Relaxed point defects in IrPb2O6 (Pbcn)

Each is one defect in a periodic cell, named by the atoms that it adds and removes. Nearby atoms may have rearranged, and its site needn't be the most stable one. Unless it was free, the lattice is the bulk crystal's, which may come from another functional.

One O vacancy (Ir16O95Pb32, net moment 0.5 μB), relaxed in r2SCAN:
143
Lattice="14.9147 0 0 -14.9147 -11.8029 0 -14.9147 -17.7044 -10.7729" pbc="T T T"
O -26.324 -27.024 -10.745
O -11.005 -24.104 -10.694
O -11.425 -21.229 -10.651
O -11.081 -18.272 -10.543
O -21.296 -27.122 -10.375
O -16.002 -24.208 -10.404
O -6.392 -21.259 -10.381
O -1.082 -18.293 -10.413
O -16.163 -27.334 -10.186
O -16.176 -21.447 -10.153
O -21.104 -24.376 -10.139
O -6.227 -18.482 -10.144
Pb -12.466 -25.363 -9.697
Pb -9.878 -22.443 -9.686
Pb -12.593 -19.594 -9.721
Pb -10.017 -16.508 -9.551
Ir -22.32 -25.669 -9.37
Ir -14.969 -22.776 -9.401
Ir -0.042 -16.855 -9.406
Ir -7.421 -19.833 -9.334
Pb -17.359 -25.517 -9.236
Pb -19.91 -22.55 -9.239
Pb -17.367 -19.588 -9.24
Pb -5.034 -16.659 -9.233
O 1.096 -15.553 -8.813
O -23.49 -24.348 -8.719
O -13.807 -21.463 -8.736
O -8.509 -18.508 -8.685
O -13.905 -24.149 -8.396
O -13.928 -18.25 -8.399
O -18.741 -24.151 -8.266
O -18.528 -21.205 -8.274
O -8.47 -21.179 -8.303
O -3.863 -18.259 -8.26
O -3.603 -15.323 -8.286
O -8.4 -15.201 -8.313
O -11.519 -20.071 -7.956
O -11.314 -14.258 -8.011
O -10.98 -23.067 -7.947
O -15.989 -23.077 -7.712
O -6.364 -20.124 -7.681
O -15.992 -17.148 -7.742
O -6.345 -14.151 -7.693
O -21.133 -22.889 -7.476
O -16.143 -19.923 -7.495
O -1.2 -14.045 -7.48
O -6.216 -16.926 -7.43
Pb -12.496 -21.842 -6.962
Pb -9.887 -12.97 -6.962
Pb -9.838 -19.121 -6.921
Pb -12.497 -15.916 -6.898
Ir -14.969 -18.57 -6.697
Ir -7.395 -15.57 -6.669
Ir -0.025 -12.695 -6.71
Pb -17.354 -21.745 -6.565
Ir -22.306 -21.552 -6.639
Pb -2.456 -15.839 -6.556
Pb -5.018 -18.778 -6.53
Pb -5.015 -12.835 -6.539
O -8.596 -16.867 -6.092
O 1.191 -13.987 -6.052
O -13.833 -19.883 -6.022
O -8.553 -11.046 -5.977
O -8.446 -14.202 -5.662
O 1.013 -11.308 -5.696
O -8.439 -20.216 -5.598
O -18.512 -20.12 -5.602
O -13.953 -17.229 -5.63
O -3.861 -17.163 -5.578
O -3.627 -14.208 -5.61
O -3.84 -11.264 -5.555
O -11.044 -18.038 -5.47
O 3.645 -9.213 -5.366
O -11.036 -12.215 -5.277
O -11.301 -15.138 -5.222
O -16.035 -18.278 -5.045
O -6.388 -15.313 -4.976
O -1.072 -12.4 -5.042
O -6.343 -9.445 -4.978
O -6.232 -18.463 -4.768
O -16.169 -15.505 -4.793
O -1.243 -9.615 -4.792
O -6.222 -12.545 -4.748
Pb -9.862 -16.476 -4.309
Pb -12.448 -13.513 -4.255
Pb -9.922 -10.56 -4.256
Pb 2.459 -7.535 -4.349
Ir -14.995 -16.86 -3.987
Ir -7.425 -13.879 -3.956
Ir -0.055 -10.961 -4.029
Pb -5.029 -16.661 -3.854
Pb -2.465 -13.701 -3.885
Ir -7.395 -8.022 -3.941
Pb -2.454 -7.818 -3.87
Pb -5.031 -10.782 -3.821
O -13.823 -15.555 -3.366
O 1.141 -9.663 -3.416
O 6.332 -6.712 -3.355
O -8.613 -12.596 -3.317
O -8.467 -15.274 -2.968
O 0.983 -12.341 -3.025
O 0.982 -6.41 -2.979
O -3.63 -15.306 -2.901
O -3.863 -12.37 -2.864
O -8.483 -9.361 -2.922
O -3.64 -9.412 -2.89
O -3.85 -6.465 -2.902
O 3.522 -8.351 -2.659
O 3.904 -5.45 -2.663
O -11.044 -11.293 -2.555
O -11.406 -14.235 -2.516
O -6.4 -14.172 -2.28
O -1.094 -11.237 -2.349
O -6.384 -8.297 -2.272
O -1.118 -5.346 -2.327
O -16.186 -14 -2.096
O -1.245 -8.123 -2.104
O 8.703 -5.145 -2.064
O -6.268 -11.063 -2.032
Pb 2.372 -9.998 -1.631
Pb 5.002 -7.137 -1.619
Pb 2.436 -4.19 -1.635
Pb -9.923 -12.959 -1.513
Ir -14.988 -12.666 -1.342
Ir -0.068 -6.771 -1.311
Ir 7.491 -3.819 -1.284
Pb -2.457 -9.931 -1.175
Ir -7.446 -9.722 -1.246
Pb -4.992 -6.974 -1.163
Pb -2.461 -4.007 -1.173
Pb -5.028 -12.875 -1.133
O 1.115 -8.063 -0.67
O 6.329 -5.139 -0.675
O 1.086 -2.197 -0.7
O -8.668 -10.965 -0.576
O -13.935 -11.281 -0.353
O -8.433 -8.278 -0.276
O 0.982 -5.392 -0.312
O -3.856 -11.268 -0.187
O -3.603 -8.319 -0.199
O -3.842 -5.364 -0.197
O 6.43 -2.477 -0.237
O 11.289 -2.42 -0.182
